Relaxed crystal structures

Rh2BeP2 (P42/nmc), relaxed in r2SCAN:
{"group": "P4_2/nmc", "origin": 1, "cell": {"a": 3.895, "c": 9.832}, "sites": [["Be", "2a", 0, 0, 0], ["Rh", "4c", 0, 0, 0.2509], ["P", "4d", 0, 0.5, 0.1181]]}

Rh2SiP2 (P63/mmc), relaxed in r2SCAN:
{"group": "P6_3/mmc", "cell": {"a": 3.825, "c": 11.88}, "sites": [["Si", "2b", 0, 0, 0.25], ["Rh", "4f", "1/3", "2/3", 0.1349], ["P", "4f", "1/3", "2/3", 0.9324]]}
